Relaxed structures from a DFT study of CH3CHCH adsorbed on Al/Sc-terminated Al3Sc(111)

They can include metastable forms and reference structures, such as a clean host or a free molecule. Learned potentials proposed many of the starting structures, and made any amorphous part.

A slab (Al48C3H5Sc16), relaxed in rev-vdW-DF2 with the first 32 atoms held:
72
Lattice="11.5808 0 0 -5.7904 10.0292 0 0 0 25" pbc="T T F"
Sc 0 0 6
Al 2.895 0 6
Sc 5.79 0 6
Al 8.686 0 6
Al -1.448 2.507 6
Al 1.448 2.507 6
Al 4.343 2.507 6
Al 7.238 2.507 6
Sc -2.895 5.015 6
Al 0 5.015 6
Sc 2.895 5.015 6
Al 5.79 5.015 6
Al -4.343 7.522 6
Al -1.448 7.522 6
Al 1.448 7.522 6
Al 4.343 7.522 6
Al 1.448 0.836 8.364
Al 4.343 0.836 8.364
Al 7.238 0.836 8.364
Al 10.133 0.836 8.364
Sc 0 3.343 8.364
Al 2.895 3.343 8.364
Sc 5.79 3.343 8.364
Al 8.686 3.343 8.364
Al -1.448 5.85 8.364
Al 1.448 5.85 8.364
Al 4.343 5.85 8.364
Al 7.238 5.85 8.364
Sc -2.895 8.358 8.364
Al 0 8.358 8.364
Sc 2.895 8.358 8.364
Al 5.79 8.358 8.364
Sc 2.903 1.692 10.694
Sc 8.685 1.683 10.708
Al -2.884 6.704 10.742
Sc -0.012 6.686 10.729
Al 2.88 6.709 10.74
Al 0.001 1.683 10.798
Al 5.797 1.72 10.765
Al -1.415 4.155 10.767
Al 1.411 4.166 10.765
Al 4.373 4.173 10.761
Al 7.219 4.174 10.759
Sc 5.795 6.698 10.756
Al -4.317 9.18 10.819
Al -1.469 9.19 10.762
Al 1.483 9.177 10.773
Al 4.33 9.198 10.775
Sc 5.803 0.011 13.047
Sc -2.889 5.01 13.049
Sc 2.884 5.014 13.044
Al 2.961 0.018 13.121
Al 4.206 7.525 13.104
Al 8.661 0.002 13.216
Al 1.432 2.525 13.208
Al 5.8 4.98 13.202
Al -1.472 7.536 13.244
Sc 5.802 9.977 13.197
Al -1.43 2.518 13.262
Al 4.368 2.536 13.252
Al 7.231 2.52 13.253
Al -0.009 4.98 13.253
Al -4.271 7.51 13.313
Al 1.439 7.537 13.26
C 6.148 8.218 14.866
H 0.96 0.195 15.323
H 5.583 7.371 15.297
C 6.126 9.351 15.625
H 10.512 0.413 16.839
C 5.369 9.553 16.901
H 4.744 8.68 17.134
H -5.521 9.723 17.744

A slab (Al48C3H5Sc16), relaxed in rev-vdW-DF2 with the first 32 atoms held:
72
Lattice="11.5808 0 0 -5.7904 10.0292 0 0 0 25" pbc="T T F"
Sc 0 0 6
Al 2.895 0 6
Sc 5.79 0 6
Al 8.686 0 6
Al -1.448 2.507 6
Al 1.448 2.507 6
Al 4.343 2.507 6
Al 7.238 2.507 6
Sc -2.895 5.015 6
Al 0 5.015 6
Sc 2.895 5.015 6
Al 5.79 5.015 6
Al -4.343 7.522 6
Al -1.448 7.522 6
Al 1.448 7.522 6
Al 4.343 7.522 6
Al 1.448 0.836 8.364
Al 4.343 0.836 8.364
Al 7.238 0.836 8.364
Al 10.133 0.836 8.364
Sc 0 3.343 8.364
Al 2.895 3.343 8.364
Sc 5.79 3.343 8.364
Al 8.686 3.343 8.364
Al -1.448 5.85 8.364
Al 1.448 5.85 8.364
Al 4.343 5.85 8.364
Al 7.238 5.85 8.364
Sc -2.895 8.358 8.364
Al 0 8.358 8.364
Sc 2.895 8.358 8.364
Al 5.79 8.358 8.364
Sc 2.912 1.676 10.69
Al -1.434 4.189 10.74
Sc -0.01 6.68 10.733
Sc 5.794 6.685 10.707
Al 1.449 9.179 10.734
Al -0.002 1.712 10.824
Al 5.794 1.712 10.768
Sc 8.694 1.679 10.76
Al 1.432 4.171 10.76
Al 4.381 4.168 10.759
Al 7.216 4.17 10.762
Al -2.906 6.737 10.773
Al 2.895 6.737 10.779
Al -4.341 9.198 10.789
Al -1.484 9.177 10.767
Al 4.339 9.186 10.77
Sc -2.899 5.027 13.048
Sc 2.91 5.025 13.046
Sc -0.011 10.025 13.047
Al 1.514 2.561 13.134
Al 2.832 9.909 13.096
Sc 11.537 0.038 13.191
Al 4.371 2.533 13.238
Al 7.212 2.542 13.209
Al -0.008 4.976 13.242
Al 5.789 5 13.243
Al 4.337 7.502 13.228
Al -2.899 10.004 13.198
Al -1.436 2.579 13.316
Al -4.335 7.542 13.261
Al -1.474 7.538 13.266
Al 1.448 7.519 13.269
C 10.188 1.22 14.865
H 0.646 0.767 15.347
H 9.168 1.135 15.284
C 11.157 0.64 15.631
H 5.611 8.887 16.816
C 5.152 9.887 16.889
H 4.08 9.764 17.102
H -0.166 0.36 17.75

A slab (Al48C3H5Sc16), relaxed in rev-vdW-DF2 with the first 32 atoms held:
72
Lattice="11.5808 0 0 -5.7904 10.0292 0 0 0 25" pbc="T T F"
Sc 0 0 6
Al 2.895 0 6
Sc 5.79 0 6
Al 8.686 0 6
Al -1.448 2.507 6
Al 1.448 2.507 6
Al 4.343 2.507 6
Al 7.238 2.507 6
Sc -2.895 5.015 6
Al 0 5.015 6
Sc 2.895 5.015 6
Al 5.79 5.015 6
Al -4.343 7.522 6
Al -1.448 7.522 6
Al 1.448 7.522 6
Al 4.343 7.522 6
Al 1.448 0.836 8.364
Al 4.343 0.836 8.364
Al 7.238 0.836 8.364
Al 10.133 0.836 8.364
Sc 0 3.343 8.364
Al 2.895 3.343 8.364
Sc 5.79 3.343 8.364
Al 8.686 3.343 8.364
Al -1.448 5.85 8.364
Al 1.448 5.85 8.364
Al 4.343 5.85 8.364
Al 7.238 5.85 8.364
Sc -2.895 8.358 8.364
Al 0 8.358 8.364
Sc 2.895 8.358 8.364
Al 5.79 8.358 8.364
Al 0.012 1.689 10.749
Sc 2.909 1.7 10.705
Al -2.898 6.719 10.738
Sc -0.036 6.689 10.724
Al 2.858 6.697 10.734
Sc 8.698 1.65 10.773
Al 5.818 1.711 10.778
Al -1.435 4.162 10.761
Al 1.393 4.163 10.752
Al 4.376 4.178 10.758
Al 7.216 4.175 10.772
Sc 5.795 6.71 10.778
Al -4.306 9.195 10.776
Al -1.472 9.201 10.763
Al 1.471 9.157 10.751
Al 4.314 9.173 10.754
Sc 2.848 4.957 13.028
Sc -2.918 5.068 13.05
Sc 0.016 0 13.113
Sc 5.861 0.003 13.053
Al 4.171 7.362 13.125
Al 2.995 0.036 13.152
Al 1.425 2.542 13.183
Al -1.417 2.604 13.199
Al -0.027 5.006 13.25
Al 5.756 4.982 13.24
Al 1.398 7.497 13.209
Al 4.381 2.512 13.281
Al 7.249 2.537 13.3
Al -4.329 7.641 13.309
Al -1.501 7.572 13.257
Al 2.977 10.001 13.351
C 4.407 8.822 14.483
C 5.876 8.613 14.883
H 6.004 7.597 15.311
H 0.655 0.649 15.408
H 3.732 8.793 15.357
C -5.166 9.656 15.856
H -4.142 9.427 16.19
H 5.751 9.746 16.734

A slab (Al48C3H5Sc16), relaxed in rev-vdW-DF2 with the first 32 atoms held:
72
Lattice="11.5808 0 0 -5.7904 10.0292 0 0 0 25" pbc="T T F"
Sc 0 0 6
Al 2.895 0 6
Sc 5.79 0 6
Al 8.686 0 6
Al -1.448 2.507 6
Al 1.448 2.507 6
Al 4.343 2.507 6
Al 7.238 2.507 6
Sc -2.895 5.015 6
Al 0 5.015 6
Sc 2.895 5.015 6
Al 5.79 5.015 6
Al -4.343 7.522 6
Al -1.448 7.522 6
Al 1.448 7.522 6
Al 4.343 7.522 6
Al 1.448 0.836 8.364
Al 4.343 0.836 8.364
Al 7.238 0.836 8.364
Al 10.133 0.836 8.364
Sc 0 3.343 8.364
Al 2.895 3.343 8.364
Sc 5.79 3.343 8.364
Al 8.686 3.343 8.364
Al -1.448 5.85 8.364
Al 1.448 5.85 8.364
Al 4.343 5.85 8.364
Al 7.238 5.85 8.364
Sc -2.895 8.358 8.364
Al 0 8.358 8.364
Sc 2.895 8.358 8.364
Al 5.79 8.358 8.364
Sc 2.897 1.668 10.716
Al -1.448 4.164 10.726
Sc 0.002 6.685 10.748
Sc 5.794 6.686 10.716
Al 1.46 9.201 10.726
Al 0.001 1.704 10.78
Al 5.785 1.716 10.769
Sc 8.683 1.673 10.757
Al 1.413 4.161 10.776
Al 4.352 4.173 10.76
Al 7.197 4.161 10.769
Al -2.896 6.711 10.756
Al 2.893 6.726 10.777
Al -4.307 9.173 10.765
Al -1.47 9.182 10.756
Al 4.315 9.176 10.78
Sc -2.885 5.004 13.035
Sc 0.014 10.025 13.035
Sc 2.87 5.029 13.067
Sc -5.773 10.019 13.053
Al 1.457 2.47 13.234
Al -0.005 4.933 13.245
Al -1.478 7.54 13.153
Al 4.381 7.532 13.234
Al 1.515 7.566 13.246
Al -1.406 2.519 13.279
Al 4.366 2.518 13.258
Al 7.218 2.519 13.273
Al 5.792 4.989 13.258
Al -4.309 7.527 13.256
Al -2.883 9.998 13.256
Al 2.906 9.987 13.279
C 1.449 5.851 14.7
H 2.354 5.329 15.115
H -0.259 6.832 15.526
C 0.671 6.291 15.743
C 0.979 6.097 17.19
H 1.915 5.543 17.342
H 0.162 5.551 17.691
H 1.059 7.07 17.704

A slab (Al48C3H5Sc16), relaxed in rev-vdW-DF2 with the first 32 atoms held:
72
Lattice="11.5808 0 0 -5.7904 10.0292 0 0 0 25" pbc="T T F"
Sc 0 0 6
Al 2.895 0 6
Sc 5.79 0 6
Al 8.686 0 6
Al -1.448 2.507 6
Al 1.448 2.507 6
Al 4.343 2.507 6
Al 7.238 2.507 6
Sc -2.895 5.015 6
Al 0 5.015 6
Sc 2.895 5.015 6
Al 5.79 5.015 6
Al -4.343 7.522 6
Al -1.448 7.522 6
Al 1.448 7.522 6
Al 4.343 7.522 6
Al 1.448 0.836 8.364
Al 4.343 0.836 8.364
Al 7.238 0.836 8.364
Al 10.133 0.836 8.364
Sc 0 3.343 8.364
Al 2.895 3.343 8.364
Sc 5.79 3.343 8.364
Al 8.686 3.343 8.364
Al -1.448 5.85 8.364
Al 1.448 5.85 8.364
Al 4.343 5.85 8.364
Al 7.238 5.85 8.364
Sc -2.895 8.358 8.364
Al 0 8.358 8.364
Sc 2.895 8.358 8.364
Al 5.79 8.358 8.364
Sc 2.892 1.681 10.721
Sc 8.683 1.68 10.715
Al -2.883 6.7 10.727
Al 2.879 6.708 10.734
Sc 5.79 6.695 10.748
Al -0.006 1.692 10.767
Al 5.789 1.723 10.771
Al -1.419 4.159 10.761
Al 1.409 4.158 10.771
Al 4.355 4.177 10.751
Al 7.216 4.171 10.752
Sc -0.003 6.69 10.752
Al -4.319 9.182 10.768
Al -1.482 9.182 10.78
Al 1.467 9.184 10.773
Al 4.302 9.173 10.787
Sc -2.892 5.027 13.032
Sc 2.889 5.031 13.038
Sc 5.787 0.018 13.052
Al 5.783 4.977 13.144
Sc 5.787 9.998 13.068
Al 2.911 0.014 13.22
Al 8.65 0.023 13.223
Al -4.257 7.56 13.248
Al -1.432 2.526 13.255
Al 1.434 2.523 13.268
Al 4.356 2.541 13.265
Al 7.223 2.535 13.264
Al -0.008 4.982 13.258
Al -1.467 7.547 13.277
Al 1.473 7.562 13.274
Al 4.271 7.559 13.262
C 5.781 8.356 14.699
H 5.827 9.4 15.115
H 5.84 6.382 15.516
C 5.914 7.457 15.73
C 6.147 7.813 17.16
H 6.235 8.898 17.306
H 7.065 7.331 17.535
H 5.322 7.44 17.792
